Relaxed structures: AuSiAs

In AuSiAs, every Si atom was replaced by Ge or Sn. Each began in the structure of AuSiAs, and the atoms and the lattice relaxed within its symmetry.

AuSiAs (R3m), relaxed in PBEsol (Quantum ESPRESSO):
{"group": "R3m", "cell": {"a": 3.615, "c": 17.697}, "sites": [["As", "3a", 0, 0, 0.1399], ["Au", "3a", 0, 0, 0.0002], ["Si", "3a", 0, 0, 0.8696]]}

AuSiAs (R3m), relaxed in PBEsol+D3 (GPAW):
{"group": "R3m", "cell": {"a": 3.57, "c": 17.655}, "sites": [["As", "3a", 0, 0, 0.8604], ["Au", "3a", 0, 0, 0.9995], ["Si", "3a", 0, 0, 0.1304]]}

AuSiAs (R3m), relaxed in OFR2 (VASP):
{"group": "R3m", "cell": {"a": 3.625, "c": 17.655}, "sites": [["As", "3a", 0, 0, 0.8598], ["Au", "3a", 0, 0, 0.9998], ["Si", "3a", 0, 0, 0.1307]]}

AuGeAs (R3m), relaxed in PBEsol (Quantum ESPRESSO):
{"group": "R3m", "cell": {"a": 3.717, "c": 17.956}, "sites": [["As", "3a", 0, 0, 0.8618], ["Au", "3a", 0, 0, 0.9975], ["Ge", "3a", 0, 0, 0.131]]}

AuGeAs (R3m), relaxed in PBEsol+D3 (GPAW):
{"group": "R3m", "cell": {"a": 3.657, "c": 17.921}, "sites": [["As", "3a", 0, 0, 0.1379], ["Au", "3a", 0, 0, 0.0026], ["Ge", "3a", 0, 0, 0.8692]]}

AuGeAs (R3m), relaxed in OFR2 (VASP):
{"group": "R3m", "cell": {"a": 3.721, "c": 17.916}, "sites": [["As", "3a", 0, 0, 0.1385], ["Au", "3a", 0, 0, 0.0025], ["Ge", "3a", 0, 0, 0.8688]]}

AuSnAs (R3m), relaxed in PBEsol (Quantum ESPRESSO):
{"group": "R3m", "cell": {"a": 4.009, "c": 18.705}, "sites": [["As", "3a", 0, 0, 0.1355], ["Au", "3a", 0, 0, 0.0057], ["Sn", "3a", 0, 0, 0.8685]]}

AuSnAs (R3m), relaxed in PBEsol+D3 (GPAW):
{"group": "R3m", "cell": {"a": 3.911, "c": 18.699}, "sites": [["As", "3a", 0, 0, 0.135], ["Au", "3a", 0, 0, 0.0055], ["Sn", "3a", 0, 0, 0.8692]]}

AuSnAs (R3m), relaxed in OFR2 (VASP):
{"group": "R3m", "cell": {"a": 4.007, "c": 18.675}, "sites": [["As", "3a", 0, 0, 0.8643], ["Au", "3a", 0, 0, 0.9944], ["Sn", "3a", 0, 0, 0.1316]]}

AuGeAs (R3m), held on the lattice of AuSiAs, relaxed in r2SCAN (VASP):
{"group": "R3m", "cell": {"a": 3.649, "c": 17.673}, "sites": [["As", "3a", 0, 0, 0.8616], ["Au", "3a", 0, 0, 0.9974], ["Ge", "3a", 0, 0, 0.1313]]}

AuGeAs (R3m), held on the lattice of AuSiAs, relaxed in PBEsol (Quantum ESPRESSO):
{"group": "R3m", "cell": {"a": 3.615, "c": 17.697}, "sites": [["As", "3a", 0, 0, 0.8622], ["Au", "3a", 0, 0, 0.9974], ["Ge", "3a", 0, 0, 0.1307]]}

AuGeAs (R3m), held on the lattice of AuSiAs, relaxed in PBEsol+D3 (GPAW):
{"group": "R3m", "cell": {"a": 3.57, "c": 17.655}, "sites": [["As", "3a", 0, 0, 0.1374], ["Au", "3a", 0, 0, 0.0027], ["Ge", "3a", 0, 0, 0.8696]]}

AuGeAs (R3m), held on the lattice of AuSiAs, relaxed in OFR2 (VASP):
{"group": "R3m", "cell": {"a": 3.625, "c": 17.655}, "sites": [["As", "3a", 0, 0, 0.1381], ["Au", "3a", 0, 0, 0.0026], ["Ge", "3a", 0, 0, 0.869]]}
